Relaxed crystal structures

Ca5Rh2 (C2/c), relaxed in r2SCAN:
{"group": "C2/c", "cell": {"a": 16.099, "b": 6.487, "c": 7.585, "beta": 97.4}, "sites": [["Ca", "4e", 0, 0.0732, 0.25], ["Ca", "8f", 0.0892, 0.3898, 0.9163], ["Ca", "8f", 0.216, 0.082, 0.3238], ["Rh", "8f", 0.1112, 0.2127, 0.5835]]}

Ca4Rh3 (C2/c), relaxed in r2SCAN:
{"group": "C2/c", "cell": {"a": 9.163, "b": 6.955, "c": 11.012, "beta": 102.54}, "sites": [["Ca", "8f", 0.0429, 0.2416, 0.4817], ["Ca", "8f", 0.2089, 0.4225, 0.7849], ["Rh", "4e", 0, 0.9389, 0.25], ["Rh", "8f", 0.2193, 0.0929, 0.9365]]}

Ca2RhAl3 (P63/mmc), relaxed in r2SCAN:
{"group": "P6_3/mmc", "cell": {"a": 5.568, "c": 8.801}, "sites": [["Ca", "4f", "1/3", "2/3", 0.0551], ["Rh", "2a", 0, 0, 0], ["Al", "6h", 0.8402, 0.6804, 0.25]]}

Ca4RhIn (C2/c), relaxed in r2SCAN:
{"group": "C2/c", "cell": {"a": 9.036, "b": 13.647, "c": 6.143, "beta": 109.87}, "sites": [["Ca", "8f", 0.1112, 0.1656, 0.0564], ["Ca", "8f", 0.2133, 0.4271, 0.3616], ["Rh", "4e", 0, 0.0016, 0.25], ["In", "4e", 0, 0.633, 0.25]]}

Ca4RhIn (P-1), no spin, relaxed in r2SCAN:
{"group": "P-1", "cell": {"a": 8.031, "b": 8.365, "c": 6.132, "alpha": 102.17, "beta": 99.61, "gamma": 112.94}, "sites": [["Ca", "2i", 0.9334, 0.2769, 0.0647], ["Ca", "2i", 0.7226, 0.0434, 0.4496], ["Ca", "2i", 0.793, 0.6494, 0.3587], ["Ca", "2i", 0.3686, 0.2215, 0.139], ["Rh", "2i", 0.9982, 0.0015, 0.2331], ["In", "2i", 0.3599, 0.6272, 0.2673]]}

CaRhAl (Pbcm), relaxed in r2SCAN:
{"group": "Pbcm", "cell": {"a": 5.744, "b": 7.456, "c": 5.661}, "sites": [["Ca", "4d", 0.134, 0.1002, 0.25], ["Rh", "4d", 0.3775, 0.4808, 0.25], ["Al", "4c", 0.6004, 0.25, 0]]}

Ca3RhGa3 (Imm2), relaxed in r2SCAN:
{"group": "Imm2", "cell": {"a": 4.257, "b": 4.289, "c": 18.452}, "sites": [["Ca", "2b", 0, 0.5, 0], ["Ca", "2a", 0, 0, 0.1895], ["Ca", "2a", 0, 0, 0.8236], ["Rh", "2b", 0, 0.5, 0.4315], ["Ga", "2b", 0, 0.5, 0.5647], ["Ga", "2a", 0, 0, 0.3693], ["Ga", "2a", 0, 0, 0.642]]}

Ca4Rh3 (I-43d), relaxed in r2SCAN:
{"group": "I-43d", "cell": {"a": 8.592}, "sites": [["Ca", "16c", 0.0677, 0.0677, 0.0677], ["Rh", "12a", 0.375, 0, 0.25]]}

Ca4Pd3 (I-43d), no spin, relaxed in r2SCAN:
{"group": "I-43d", "cell": {"a": 8.831}, "sites": [["Ca", "16c", 0.067, 0.067, 0.067], ["Pd", "12a", 0.375, 0, 0.25]]}

Ca4Pd3 (C2/c), no spin, relaxed in r2SCAN:
{"group": "C2/c", "cell": {"a": 9.153, "b": 7.236, "c": 10.859, "beta": 96.88}, "sites": [["Ca", "8f", 0.0401, 0.2416, 0.4797], ["Ca", "8f", 0.2101, 0.3932, 0.7846], ["Pd", "4e", 0, 0.9346, 0.25], ["Pd", "8f", 0.2398, 0.0675, 0.9452]]}

Ca4RhIn (P21/m), no spin, relaxed in r2SCAN:
{"group": "P2_1/m", "cell": {"a": 8.322, "b": 4.236, "c": 9.992, "beta": 89.45}, "sites": [["Ca", "2e", 0.0437, 0.25, 0.6933], ["Ca", "2e", 0.1517, 0.25, 0.0483], ["Ca", "2e", 0.499, 0.25, 0.8422], ["Ca", "2e", 0.6491, 0.25, 0.4183], ["In", "2e", 0.2608, 0.25, 0.3558], ["Rh", "2e", 0.7738, 0.25, 0.1415]]}

Ca4RhIn (P-1), relaxed in r2SCAN:
{"group": "P-1", "cell": {"a": 8.032, "b": 8.366, "c": 6.132, "alpha": 102.17, "beta": 99.62, "gamma": 112.94}, "sites": [["Ca", "2i", 0.9334, 0.2769, 0.0647], ["Ca", "2i", 0.7226, 0.0434, 0.4496], ["Ca", "2i", 0.793, 0.6493, 0.3586], ["Ca", "2i", 0.3685, 0.2215, 0.1391], ["Rh", "2i", 0.9982, 0.0015, 0.233], ["In", "2i", 0.3599, 0.6272, 0.2672]]}
